Relaxed point defects in Li2MgNb4O8 (P2/m)

Each is one defect in a periodic cell, named by the atoms that it adds and removes. Nearby atoms may have rearranged, and its site needn't be the most stable one. Unless it was free, the lattice is the bulk crystal's, which may come from another functional.

Mg in place of one Nb atom (Li12Mg7Nb23O48, charge -1, atomic moments summing to 1.7 μB), loosely relaxed in r2SCAN:
90
Lattice="-10.0375 0 -0.0819 -5.0187 8.7524 -0.0409 -0.0299 0 -10.5217" pbc="T T T"
Li -10.062 2.917 -10.585
Li -12.578 4.385 -10.61
Li -7.558 4.368 -10.568
Li -10.09 5.863 -10.566
Li -7.56 7.3 -10.571
Li -15.056 8.749 -10.61
Li -7.536 1.415 -10.495
Li -2.541 1.453 -10.531
Li -5.069 2.891 -10.527
Li -5.044 5.838 -10.545
Li -12.553 7.338 -10.536
Li -10.123 8.75 -10.515
O -13.437 8.748 -9.364
O -5.892 1.46 -9.262
O -0.905 1.462 -9.255
O -8.397 2.926 -9.347
O -3.369 2.922 -9.3
O -10.936 4.375 -9.34
O -5.916 4.377 -9.299
O -8.388 5.828 -9.338
O -3.376 5.83 -9.301
O -10.916 7.293 -9.3
O -5.927 7.289 -9.298
O -8.398 8.75 -9.334
Nb -9.237 1.455 -8.025
Nb -4.222 1.485 -7.98
Nb -9.246 4.371 -8.02
Nb -4.231 4.38 -7.981
Nb -11.777 5.831 -7.967
Nb -9.242 7.269 -8.021
Nb -4.23 7.305 -7.986
Mg -6.778 0.006 -7.869
Nb -6.768 2.909 -7.927
Nb -1.73 2.923 -7.887
Nb -6.747 5.825 -7.929
Nb -6.755 8.751 -7.93
O -13.521 8.747 -6.76
O -8.494 2.923 -6.68
O -8.483 5.827 -6.688
O -8.502 8.751 -6.697
O -10.863 1.461 -6.606
O -5.812 1.462 -6.576
O -3.464 2.925 -6.645
O -10.859 4.373 -6.596
O -5.838 4.378 -6.556
O -3.475 5.835 -6.646
O -10.835 7.29 -6.618
O -5.847 7.287 -6.564
Mg -10.065 5.85 -5.354
Mg -15.044 8.751 -5.403
Mg -5.082 0 -5.337
Mg -10.049 2.918 -5.347
Mg -5.046 2.903 -5.314
Mg -5.03 5.834 -5.306
O -9.24 1.46 -4.067
O -9.245 4.381 -4.069
O -9.248 7.298 -4.067
O -4.229 1.455 -4.026
O -11.61 2.918 -3.991
O -4.226 4.373 -4.028
O -11.614 5.838 -3.987
O -6.591 5.834 -3.95
O -4.221 7.292 -4.026
O -6.598 0.001 -3.94
O -1.566 0 -3.915
O -6.594 2.915 -3.946
Nb -10.855 1.456 -2.66
Nb -8.33 2.917 -2.708
Nb -3.312 2.915 -2.672
Nb -10.857 4.377 -2.658
Nb -13.349 5.832 -2.749
Nb -8.331 5.836 -2.713
Nb -10.857 7.293 -2.653
Nb -13.349 8.751 -2.746
Nb -8.33 8.751 -2.716
Nb -5.838 1.457 -2.611
Nb -5.837 4.373 -2.616
Nb -5.837 7.293 -2.619
O -9.168 1.459 -1.355
O -9.167 4.379 -1.355
O -14.188 7.291 -1.396
O -9.164 7.293 -1.357
O -6.694 0.001 -1.301
O -1.674 0.001 -1.267
O -4.144 1.457 -1.316
O -11.713 2.918 -1.349
O -6.694 2.92 -1.304
O -4.148 4.372 -1.313
O -11.713 5.835 -1.345
O -6.694 5.837 -1.308

Mg in place of one Nb atom (Li12Mg7Nb23O48, charge -3), loosely relaxed in r2SCAN:
90
Lattice="-10.0375 0 -0.0819 -5.0187 8.7524 -0.0409 -0.0299 0 -10.5217" pbc="T T T"
Li -15.052 8.75 -10.561
Li -2.544 1.454 -10.493
Li -10.069 2.914 -10.543
Li -5.076 2.879 -10.475
Li -7.56 4.371 -10.531
Li -2.541 4.38 -10.49
Li -5.05 5.837 -10.501
Li -10.097 5.873 -10.516
Li -7.563 7.296 -10.534
Li -12.547 7.351 -10.484
Li -5.134 0.001 -10.401
Li -7.527 1.401 -10.441
O -8.412 2.94 -9.363
O -10.934 4.369 -9.366
O -8.387 5.831 -9.369
O -10.927 7.282 -9.351
O -13.429 8.751 -9.405
O -3.345 0 -9.321
O -5.907 1.475 -9.312
O -0.899 1.462 -9.28
O -3.366 2.919 -9.328
O -5.914 4.384 -9.328
O -3.393 5.81 -9.322
O -5.917 7.288 -9.317
Nb -14.232 7.29 -8.062
Nb -4.229 1.433 -7.982
Nb -9.217 1.463 -8.022
Nb -9.254 4.39 -8.024
Nb -4.234 4.362 -7.983
Nb -11.794 5.857 -7.975
Nb -9.247 7.32 -8.022
Mg -6.763 0.002 -7.885
Nb -1.724 -0.001 -7.891
Nb -6.774 2.9 -7.934
Nb -1.736 2.921 -7.893
Nb -6.756 5.829 -7.934
O -8.5 2.938 -6.675
O -8.484 5.829 -6.669
O -13.5 8.751 -6.727
O -3.436 0 -6.624
O -10.856 1.461 -6.589
O -3.464 2.92 -6.628
O -10.86 4.37 -6.581
O -3.481 5.811 -6.634
O -10.856 7.288 -6.589
O -5.836 7.286 -6.55
O -5.836 1.465 -6.548
O -5.838 4.379 -6.538
Mg -5.096 0 -5.382
Mg -10.054 2.92 -5.372
Mg -10.072 5.854 -5.388
Mg -15.034 8.751 -5.432
Mg -5.05 2.898 -5.346
Mg -5.033 5.83 -5.331
O -9.241 1.462 -4.066
O -9.246 4.379 -4.068
O -9.25 7.297 -4.065
O -4.232 1.456 -4.023
O -11.608 2.919 -3.996
O -4.226 4.374 -4.025
O -11.611 5.837 -3.988
O -6.589 5.833 -3.955
O -4.221 7.291 -4.026
O -6.595 0.001 -3.94
O -1.561 0 -3.917
O -6.592 2.916 -3.947
Nb -13.348 5.834 -2.751
Nb -3.313 -0.001 -2.682
Nb -10.857 1.459 -2.665
Nb -8.329 2.917 -2.711
Nb -3.311 2.914 -2.678
Nb -10.857 4.375 -2.661
Nb -8.33 5.834 -2.719
Nb -10.858 7.295 -2.655
Nb -13.347 8.751 -2.749
Nb -5.84 1.455 -2.614
Nb -5.839 4.374 -2.62
Nb -5.837 7.291 -2.624
O -9.171 1.462 -1.368
O -9.166 4.379 -1.368
O -11.713 5.832 -1.356
O -14.189 7.29 -1.408
O -9.16 7.292 -1.372
O -6.695 0.001 -1.313
O -1.674 0.001 -1.281
O -4.141 1.459 -1.33
O -6.695 2.923 -1.316
O -1.676 2.918 -1.278
O -4.147 4.373 -1.327
O -6.694 5.838 -1.319

Mg in place of one Nb atom (Li12Mg7Nb23O48, charge -2, atomic moments summing to 0.8 μB), loosely relaxed in r2SCAN:
90
Lattice="-10.0375 0 -0.0819 -5.0187 8.7524 -0.0409 -0.0299 0 -10.5217" pbc="T T T"
Li -10.067 2.916 -10.563
Li -12.578 4.382 -10.591
Li -7.563 7.299 -10.552
Li -15.053 8.751 -10.584
Li -7.529 1.403 -10.462
Li -2.544 1.453 -10.51
Li -5.077 2.88 -10.494
Li -7.559 4.369 -10.549
Li -5.048 5.837 -10.521
Li -10.097 5.872 -10.535
Li -12.547 7.347 -10.504
Li -10.151 8.751 -10.468
O -8.406 2.932 -9.357
O -10.932 4.373 -9.354
O -8.384 5.83 -9.351
O -13.437 8.749 -9.388
O -8.38 8.751 -9.351
O -5.902 1.468 -9.276
O -0.9 1.465 -9.265
O -3.364 2.921 -9.314
O -5.915 4.38 -9.311
O -3.386 5.818 -9.314
O -10.923 7.284 -9.316
O -5.92 7.29 -9.31
Nb -9.226 1.463 -8.022
Nb -4.224 1.466 -7.983
Nb -9.25 4.38 -8.022
Nb -4.231 4.37 -7.981
Nb -11.791 5.845 -7.971
Nb -9.241 7.289 -8.023
Nb -4.209 7.288 -7.982
Nb -1.726 0 -7.892
Nb -6.771 2.904 -7.931
Nb -1.73 2.925 -7.891
Nb -6.746 5.832 -7.932
Mg -11.801 8.751 -7.914
O -8.499 2.93 -6.676
O -8.479 5.829 -6.681
O -13.515 8.749 -6.742
O -3.46 -0.001 -6.642
O -10.86 1.463 -6.599
O -5.824 1.463 -6.576
O -3.46 2.922 -6.637
O -10.857 4.372 -6.587
O -3.48 5.821 -6.637
O -10.844 7.287 -6.615
O -5.841 7.289 -6.555
O -5.839 4.378 -6.549
Mg -10.021 -0.001 -5.375
Mg -10.053 2.92 -5.358
Mg -10.064 5.852 -5.373
Mg -10.109 8.751 -5.402
Mg -5.044 2.9 -5.332
Mg -5.034 5.832 -5.318
O -9.24 1.461 -4.068
O -9.245 4.381 -4.069
O -9.249 7.297 -4.069
O -4.231 1.456 -4.027
O -11.609 2.918 -3.992
O -4.226 4.373 -4.028
O -11.611 5.838 -3.989
O -6.591 5.834 -3.951
O -4.222 7.292 -4.026
O -6.596 0 -3.941
O -1.565 0.001 -3.916
O -6.592 2.915 -3.947
Nb -13.348 5.834 -2.751
Nb -8.331 -0.001 -2.706
Nb -10.854 1.456 -2.663
Nb -8.329 2.915 -2.71
Nb -3.314 2.915 -2.675
Nb -10.856 4.378 -2.66
Nb -8.333 5.837 -2.716
Nb -10.855 7.293 -2.654
Nb -8.333 8.75 -2.72
Nb -5.837 1.457 -2.613
Nb -5.836 4.372 -2.618
Nb -5.837 7.294 -2.622
O -9.17 1.46 -1.362
O -9.166 4.378 -1.364
O -11.712 5.834 -1.351
O -14.188 7.291 -1.404
O -9.162 7.292 -1.365
O -6.693 0.001 -1.304
O -1.676 0.001 -1.276
O -4.142 1.459 -1.324
O -6.693 2.921 -1.31
O -1.675 2.917 -1.275
O -4.147 4.373 -1.322
O -6.695 5.837 -1.316

Mg in place of one O atom (Li12Mg7Nb24O47, charge +2), loosely relaxed in r2SCAN:
90
Lattice="-10.0375 0 -0.0819 -5.0187 8.7524 -0.0409 -0.0299 0 -10.5217" pbc="T T T"
O -13.396 5.827 -9.398
O -10.923 7.261 -9.359
O -13.401 8.731 -9.398
O -8.39 8.73 -9.359
O -5.909 1.439 -9.315
O -0.882 1.434 -9.267
O -8.378 2.889 -9.339
O -3.367 2.898 -9.318
O -10.912 4.359 -9.336
O -5.906 4.361 -9.306
O -8.383 5.799 -9.345
O -5.896 7.275 -9.302
Nb -9.23 7.264 -8.051
Nb -9.229 1.422 -8.035
Nb -4.213 1.44 -8.011
Nb -6.734 2.91 -7.967
Nb -9.229 4.348 -8.02
Nb -4.215 4.371 -8.011
Nb -11.764 5.824 -7.989
Nb -6.746 5.81 -7.95
Nb -4.211 7.275 -7.997
Nb -11.757 8.723 -8.02
Nb -6.746 8.736 -7.97
Nb -1.724 2.903 -7.93
O -3.441 2.899 -6.69
O -8.481 5.814 -6.705
O -3.465 5.832 -6.671
O -8.461 8.737 -6.728
O -10.869 1.44 -6.639
O -8.455 2.835 -6.62
O -5.821 4.346 -6.596
O -10.864 4.364 -6.637
O -10.846 7.294 -6.641
O -5.838 7.269 -6.602
O -5.864 1.438 -6.528
Mg -10.21 2.938 -5.364
Mg -10.06 5.818 -5.366
Mg -9.914 8.701 -5.363
Mg -7.538 1.482 -5.34
Mg -4.881 2.936 -5.323
Mg -5.042 5.818 -5.324
Mg -5.27 8.706 -5.316
O -9.23 1.436 -4.169
O -6.659 0.054 -4.066
O -6.652 2.843 -4.058
O -9.282 4.35 -4.086
O -9.263 7.276 -4.084
O -4.271 7.295 -4.056
O -4.232 1.442 -4.037
O -11.657 2.892 -3.993
O -4.239 4.361 -4.045
O -11.644 5.818 -4.021
O -6.627 5.819 -3.975
O -6.659 8.742 -3.944
Nb -13.396 8.722 -2.755
Nb -8.375 2.913 -2.707
Nb -3.336 2.899 -2.67
Nb -10.89 4.369 -2.675
Nb -5.874 4.354 -2.661
Nb -8.364 5.817 -2.734
Nb -3.343 5.818 -2.699
Nb -10.898 7.279 -2.705
Nb -8.362 8.734 -2.706
Nb -5.862 1.444 -2.635
Nb -0.847 1.44 -2.586
Nb -5.875 7.267 -2.632
O -9.197 1.441 -1.37
O -9.2 4.367 -1.375
O -11.744 5.832 -1.385
O -9.211 7.274 -1.384
O -11.744 8.736 -1.385
O -4.184 1.442 -1.327
O -6.723 2.903 -1.34
O -1.694 2.902 -1.28
O -4.188 4.361 -1.349
O -6.724 5.803 -1.34
O -4.182 7.266 -1.339
O -6.717 8.735 -1.321
Li -7.538 1.434 -0.077
Li -10.042 2.885 -0.088
Li -5.028 2.893 -0.063
Li -7.536 4.355 -0.079
Li -10.048 5.815 -0.099
Li -5.022 5.82 -0.063
Li -12.552 7.27 -0.118
Li -7.548 7.26 -0.083
Li -10.046 8.728 -0.105
Li -2.511 1.441 -0.035
Li -2.512 4.368 -0.039
Li -5.028 8.725 -0.049

Mg in place of one O atom (Li12Mg7Nb24O47, charge -2), loosely relaxed in r2SCAN:
90
Lattice="-10.0375 0 -0.0819 -5.0187 8.7524 -0.0409 -0.0299 0 -10.5217" pbc="T T T"
Li -10.066 2.903 -10.558
Li -9.979 5.773 -10.56
Li -7.654 7.235 -10.555
Mg -8.384 0.002 -10.451
Li -5.056 0 -10.512
Li -2.643 1.52 -10.513
Li -4.965 2.984 -10.525
Li -2.535 4.263 -10.505
Li -7.549 4.495 -10.55
Li -5.048 5.851 -10.527
Li -7.251 2.047 -10.401
Li -12.265 6.713 -10.438
Li -0.708 0.007 -10.319
O -8.401 3.025 -9.37
O -10.848 7.243 -9.378
O -3.358 0.001 -9.301
O -5.848 1.495 -9.327
O -0.996 1.529 -9.285
O -3.383 2.912 -9.301
O -10.949 4.394 -9.331
O -5.928 4.357 -9.297
O -3.381 5.719 -9.34
O -8.394 5.835 -9.342
O -6.01 7.228 -9.327
Nb -9.268 1.488 -8.091
Nb -4.226 7.276 -8.074
Nb -4.23 1.456 -7.959
Nb -9.258 4.395 -8
Nb -4.234 4.363 -7.965
Nb -9.243 7.293 -8.001
Nb -11.779 8.733 -8.038
Nb -1.717 0.002 -7.866
Nb -6.778 2.905 -7.894
Nb -1.748 2.925 -7.869
Nb -6.762 5.826 -7.914
Nb -11.789 5.851 -7.934
O -13.522 8.749 -6.824
O -8.478 2.944 -6.661
O -8.482 5.837 -6.654
O -3.477 0.002 -6.616
O -3.471 2.917 -6.617
O -10.864 4.367 -6.565
O -3.466 5.815 -6.629
O -10.848 7.255 -6.56
O -5.87 7.301 -6.553
O -0.86 1.448 -6.494
O -5.831 1.505 -6.52
O -5.844 4.386 -6.536
Mg -15.06 8.75 -5.459
Mg -5.078 0.005 -5.354
Mg -10.044 2.896 -5.384
Mg -10.049 5.827 -5.357
Mg -5.031 2.929 -5.317
Mg -5.027 5.857 -5.35
O -9.244 1.46 -4.108
O -9.231 4.371 -4.079
O -9.244 7.296 -4.074
O -4.227 7.292 -4.07
O -6.578 -0.001 -3.966
O -4.228 1.463 -4.029
O -11.603 2.909 -4.003
O -6.584 2.925 -3.962
O -4.214 4.386 -4.042
O -11.602 5.827 -3.998
O -6.584 5.845 -3.967
O -1.573 0.001 -3.924
Nb -13.341 5.836 -2.771
Nb -13.352 8.745 -2.825
Nb -10.853 1.448 -2.676
Nb -8.316 2.909 -2.726
Nb -3.306 2.918 -2.69
Nb -10.843 4.356 -2.677
Nb -8.324 5.834 -2.731
Nb -10.851 7.283 -2.667
Nb -8.341 8.751 -2.735
Nb -5.84 1.469 -2.625
Nb -5.828 4.391 -2.639
Nb -5.834 7.299 -2.636
O -9.152 4.369 -1.367
O -11.685 5.792 -1.373
O -14.159 7.345 -1.38
O -9.163 7.289 -1.367
O -6.749 0.003 -1.284
O -1.717 0.001 -1.294
O -9.135 1.399 -1.338
O -4.148 1.465 -1.326
O -1.672 2.91 -1.276
O -6.662 2.968 -1.325
O -4.139 4.382 -1.327
O -6.686 5.848 -1.315

Mg in place of one O atom (Li12Mg7Nb24O47, charge +1, atomic moments summing to 0.9 μB), loosely relaxed in r2SCAN:
90
Lattice="-10.0375 0 -0.0819 -5.0187 8.7524 -0.0409 -0.0299 0 -10.5217" pbc="T T T"
Li -7.572 1.435 -10.577
Li -10.069 2.881 -10.583
Li -10.084 5.812 -10.601
Li -12.58 7.272 -10.613
Li -5.054 8.733 -10.549
O -13.385 5.801 -9.417
O -8.397 5.793 -9.356
O -10.926 7.244 -9.365
O -13.397 8.741 -9.385
O -8.394 8.727 -9.37
O -0.883 1.427 -9.269
O -5.894 1.452 -9.338
O -8.379 2.891 -9.344
O -3.36 2.892 -9.329
O -10.915 4.353 -9.339
O -5.907 4.36 -9.325
O -5.933 7.268 -9.336
Nb -9.236 7.267 -8.055
Nb -6.729 0.014 -7.963
Nb -9.21 1.411 -7.999
Nb -4.211 1.445 -8.012
Nb -6.727 2.908 -7.972
Nb -9.234 4.351 -8.021
Nb -4.215 4.363 -8.02
Nb -11.786 5.84 -7.991
Nb -6.757 5.81 -7.959
Nb -4.248 7.278 -8.011
Nb -6.741 8.722 -7.976
Nb -1.725 2.899 -7.929
O -3.435 2.9 -6.687
O -8.49 5.815 -6.704
O -3.489 5.823 -6.672
O -8.456 8.736 -6.729
O -10.876 1.446 -6.622
O -8.455 2.864 -6.601
O -5.821 4.343 -6.594
O -10.87 4.369 -6.632
O -5.879 7.247 -6.59
O -10.838 7.309 -6.626
O -5.828 1.464 -6.506
Mg -7.541 1.464 -5.375
Mg -10.208 2.938 -5.372
Mg -10.069 5.825 -5.38
Mg -9.91 8.706 -5.375
Mg -5.242 8.691 -5.35
Mg -4.884 2.938 -5.335
Mg -5.049 5.818 -5.341
O -9.222 1.437 -4.159
O -6.655 0.052 -4.061
O -6.653 2.839 -4.054
O -9.284 4.354 -4.084
O -9.262 7.278 -4.086
O -4.268 7.289 -4.053
O -4.228 1.443 -4.036
O -11.654 2.895 -3.995
O -4.24 4.36 -4.045
O -11.643 5.82 -4.019
O -6.626 5.817 -3.976
O -6.645 8.74 -3.95
Nb -13.392 8.72 -2.754
Nb -8.373 2.914 -2.711
Nb -3.334 2.901 -2.673
Nb -10.891 4.367 -2.676
Nb -5.873 4.355 -2.662
Nb -8.362 5.819 -2.737
Nb -3.343 5.817 -2.698
Nb -10.894 7.281 -2.703
Nb -8.358 8.734 -2.712
Nb -5.859 1.442 -2.635
Nb -0.844 1.441 -2.593
Nb -5.873 7.265 -2.635
O -9.196 1.441 -1.374
O -9.2 4.369 -1.377
O -4.188 4.359 -1.352
O -11.741 5.831 -1.388
O -9.208 7.276 -1.388
O -11.742 8.736 -1.384
O -4.179 1.441 -1.334
O -6.722 2.904 -1.344
O -1.692 2.901 -1.284
O -6.725 5.804 -1.345
O -4.18 7.267 -1.339
O -6.715 8.737 -1.329
Li -5.026 2.896 -0.052
Li -7.538 4.354 -0.066
Li -7.549 7.263 -0.071
Li -10.053 8.723 -0.082
Li -2.508 1.434 -0.022
Li -2.508 4.364 -0.023
Li -5.02 5.819 -0.045

Mg in place of one O atom (Li12Mg7Nb24O47, charge -1, atomic moments summing to 0.8 μB), loosely relaxed in r2SCAN:
90
Lattice="-10.0375 0 -0.0819 -5.0187 8.7524 -0.0409 -0.0299 0 -10.5217" pbc="T T T"
Li -10.066 2.906 -10.554
Li -9.978 5.774 -10.559
Li -7.654 7.233 -10.553
Li -5.05 0.001 -10.513
Li -2.64 1.522 -10.509
Li -4.96 2.987 -10.523
Li -2.534 4.26 -10.501
Li -7.551 4.498 -10.545
Li -5.046 5.849 -10.521
Mg -13.411 8.751 -10.506
Li -7.253 2.051 -10.404
Li -12.269 6.707 -10.44
Li -0.725 0.003 -10.325
O -8.398 3.026 -9.36
O -10.859 7.24 -9.377
O -3.356 0 -9.298
O -5.848 1.508 -9.331
O -0.968 1.515 -9.273
O -3.377 2.911 -9.297
O -10.944 4.383 -9.331
O -5.925 4.368 -9.295
O -3.376 5.718 -9.326
O -8.396 5.839 -9.336
O -5.988 7.235 -9.319
Nb -9.236 1.484 -8.078
Nb -11.8 8.75 -8.077
Nb -4.23 1.459 -7.961
Nb -9.256 4.397 -7.997
Nb -4.232 4.358 -7.958
Nb -9.249 7.294 -8.003
Nb -4.215 7.263 -8.042
Nb -6.776 2.928 -7.895
Nb -1.744 2.917 -7.867
Nb -11.794 5.825 -7.938
Nb -6.763 5.831 -7.909
Nb -6.734 8.748 -7.905
O -13.503 8.747 -6.808
O -8.486 2.943 -6.663
O -8.49 5.842 -6.658
O -3.482 0 -6.625
O -3.47 2.911 -6.617
O -10.869 4.362 -6.569
O -3.466 5.806 -6.623
O -10.861 7.255 -6.579
O -0.85 1.443 -6.502
O -5.837 1.503 -6.535
O -5.846 4.388 -6.534
O -5.867 7.301 -6.548
Mg -15.054 8.749 -5.454
Mg -5.088 0.002 -5.365
Mg -10.052 2.899 -5.381
Mg -10.059 5.832 -5.361
Mg -5.036 2.923 -5.32
Mg -5.029 5.853 -5.342
O -9.242 1.466 -4.095
O -9.238 4.374 -4.073
O -9.25 7.295 -4.071
O -4.223 7.29 -4.051
O -6.578 0.003 -3.966
O -4.228 1.459 -4.029
O -11.605 2.912 -3.999
O -6.586 2.924 -3.956
O -4.217 4.381 -4.033
O -11.606 5.831 -3.995
O -6.585 5.842 -3.961
O -1.569 0.002 -3.92
Nb -8.324 0.004 -2.789
Nb -13.339 5.825 -2.769
Nb -3.32 0 -2.697
Nb -10.853 1.454 -2.676
Nb -8.321 2.924 -2.728
Nb -3.308 2.916 -2.691
Nb -10.848 4.365 -2.675
Nb -8.325 5.836 -2.734
Nb -10.856 7.288 -2.668
Nb -5.833 1.464 -2.628
Nb -5.828 4.388 -2.637
Nb -5.838 7.298 -2.636
O -9.158 4.376 -1.372
O -11.69 5.797 -1.378
O -14.154 7.344 -1.394
O -9.166 7.29 -1.375
O -6.749 0.006 -1.293
O -1.714 0.002 -1.301
O -9.132 1.408 -1.347
O -4.146 1.463 -1.332
O -1.672 2.91 -1.282
O -6.67 2.96 -1.338
O -4.139 4.378 -1.33
O -6.69 5.845 -1.325

Nb in place of one Li atom (Li11Mg6Nb25O48, charge +2, atomic moments summing to 1.8 μB), loosely relaxed in r2SCAN:
90
Lattice="-10.0375 0 -0.0819 -5.0187 8.7524 -0.0409 -0.0299 0 -10.5217" pbc="T T T"
Nb -7.566 1.459 -10.58
Li -10.215 3.004 -10.583
Li -7.58 4.522 -10.573
Li -10.077 5.839 -10.599
Li -5.058 5.831 -10.56
Li -12.585 7.148 -10.621
Li -7.57 7.287 -10.58
Li -2.542 1.459 -10.539
Li -2.545 4.384 -10.539
Li -5.213 8.666 -10.548
O -13.439 8.691 -9.402
O -3.373 0.001 -9.283
O -5.876 1.453 -9.303
O -3.373 2.918 -9.283
O -8.436 2.998 -9.341
O -10.95 4.387 -9.312
O -5.931 4.373 -9.273
O -8.406 5.848 -9.319
O -3.385 5.826 -9.283
O -10.949 7.299 -9.312
O -5.931 7.289 -9.274
O -0.905 1.461 -9.237
Nb -9.265 1.465 -8.007
Nb -4.223 1.462 -7.968
Nb -9.266 4.397 -8.002
Nb -4.236 4.378 -7.97
Nb -11.785 5.835 -7.955
Nb -9.256 7.301 -8.009
Nb -4.247 7.282 -7.968
Nb -1.747 0.002 -7.874
Nb -6.765 2.936 -7.905
Nb -1.747 2.921 -7.874
Nb -6.765 5.841 -7.914
Nb -11.78 8.742 -7.94
O -8.503 2.923 -6.683
O -8.501 5.844 -6.682
O -13.523 8.751 -6.728
O -3.481 0.004 -6.643
O -10.871 1.46 -6.605
O -5.851 1.461 -6.566
O -3.481 2.917 -6.643
O -10.875 4.38 -6.604
O -5.854 4.375 -6.565
O -3.484 5.834 -6.643
O -10.871 7.295 -6.604
O -5.853 7.292 -6.565
Mg -5.036 0.001 -5.297
Mg -0.023 0 -5.26
Mg -10.063 2.916 -5.342
Mg -5.04 2.917 -5.298
Mg -10.06 5.835 -5.34
Mg -5.041 5.835 -5.299
O -9.25 1.457 -4.074
O -9.248 4.375 -4.076
O -9.244 7.289 -4.075
O -4.229 1.457 -4.035
O -11.618 2.913 -3.996
O -6.595 2.919 -3.953
O -4.229 4.378 -4.033
O -11.617 5.826 -3.998
O -6.598 5.835 -3.956
O -4.228 7.294 -4.035
O -11.614 8.746 -3.998
O -1.582 0.001 -3.915
Nb -13.353 5.828 -2.767
Nb -13.354 8.733 -2.779
Nb -10.876 1.454 -2.672
Nb -8.338 2.928 -2.741
Nb -3.315 2.915 -2.684
Nb -10.863 4.369 -2.671
Nb -8.333 5.834 -2.725
Nb -10.854 7.272 -2.677
Nb -8.333 8.748 -2.725
Nb -5.835 1.453 -2.633
Nb -5.835 4.387 -2.63
Nb -5.846 7.292 -2.629
O -9.17 4.369 -1.368
O -11.713 5.822 -1.361
O -14.189 7.297 -1.408
O -9.169 7.283 -1.368
O -1.689 -0.001 -1.275
O -9.221 1.461 -1.339
O -4.157 1.457 -1.32
O -1.688 2.916 -1.275
O -6.679 2.975 -1.279
O -4.15 4.38 -1.324
O -6.696 5.844 -1.316
O -11.685 8.675 -1.342
Li -4.867 2.997 -0.056
Li -9.904 8.678 -0.095

Nb in place of one Li atom (Li11Mg6Nb25O48, charge +4), relaxed in r2SCAN:
90
Lattice="-10.0375 0 -0.0819 -5.0187 8.7524 -0.0409 -0.0299 0 -10.5217" pbc="T T T"
Nb -7.565 1.459 -10.582
Li -10.258 3.02 -10.587
Li -7.563 4.571 -10.58
Li -10.073 5.835 -10.601
Li -5.055 5.835 -10.56
Li -12.584 7.099 -10.62
Li -7.566 7.292 -10.581
Li -2.546 1.459 -10.539
Li -2.546 4.378 -10.539
Li -5.237 8.651 -10.546
O -5.893 1.464 -9.369
O -8.414 2.948 -9.405
O -13.441 8.717 -9.449
O -3.373 0 -9.278
O -3.372 2.921 -9.278
O -10.95 4.383 -9.308
O -5.929 4.378 -9.276
O -8.402 5.844 -9.319
O -3.384 5.825 -9.278
O -10.948 7.298 -9.319
O -5.935 7.292 -9.266
O -0.914 1.461 -9.232
Nb -9.266 1.46 -8.019
Nb -4.229 1.462 -7.983
Nb -9.26 4.39 -8.022
Nb -4.238 4.381 -7.973
Nb -11.781 5.832 -7.957
Nb -9.257 7.294 -8.014
Nb -4.244 7.281 -7.981
Nb -11.781 8.741 -7.962
Nb -1.754 0.003 -7.872
Nb -6.759 2.936 -7.919
Nb -1.752 2.918 -7.872
Nb -6.762 5.842 -7.916
O -8.499 0 -6.705
O -3.493 0.007 -6.658
O -8.499 2.916 -6.705
O -3.489 2.913 -6.658
O -8.502 5.832 -6.698
O -3.481 5.84 -6.656
O -10.869 1.458 -6.615
O -5.859 1.458 -6.586
O -10.863 4.372 -6.621
O -5.855 4.374 -6.575
O -10.874 7.296 -6.618
O -5.848 7.299 -6.579
Mg -5.051 0 -5.3
Mg -0.015 0.002 -5.258
Mg -10.049 2.917 -5.34
Mg -5.048 2.916 -5.299
Mg -10.06 5.835 -5.34
Mg -5.041 5.835 -5.299
O -9.241 1.459 -4.053
O -9.245 4.374 -4.063
O -9.256 7.298 -4.06
O -4.232 1.459 -4.024
O -11.607 2.91 -3.981
O -4.234 4.371 -4.019
O -11.617 5.837 -3.983
O -4.227 7.296 -4.023
O -6.601 0.002 -3.935
O -1.574 0.005 -3.9
O -6.601 2.917 -3.935
O -6.601 5.83 -3.942
Nb -13.356 5.828 -2.765
Nb -13.36 8.734 -2.762
Nb -3.31 0 -2.686
Nb -10.873 1.455 -2.657
Nb -8.337 2.928 -2.718
Nb -3.308 2.914 -2.686
Nb -10.863 4.377 -2.666
Nb -8.339 5.838 -2.723
Nb -10.86 7.279 -2.658
Nb -5.835 1.458 -2.62
Nb -5.839 4.388 -2.617
Nb -5.845 7.289 -2.626
O -9.172 4.372 -1.362
O -11.717 5.826 -1.362
O -14.191 7.292 -1.405
O -9.17 7.287 -1.373
O -9.209 1.453 -1.27
O -4.148 1.456 -1.325
O -1.69 2.918 -1.28
O -4.147 4.378 -1.333
O -6.698 5.845 -1.321
O -11.705 8.721 -1.275
O -6.71 8.749 -1.321
O -6.678 2.953 -1.231
Li -4.844 3.017 -0.052
Li -9.86 8.651 -0.093
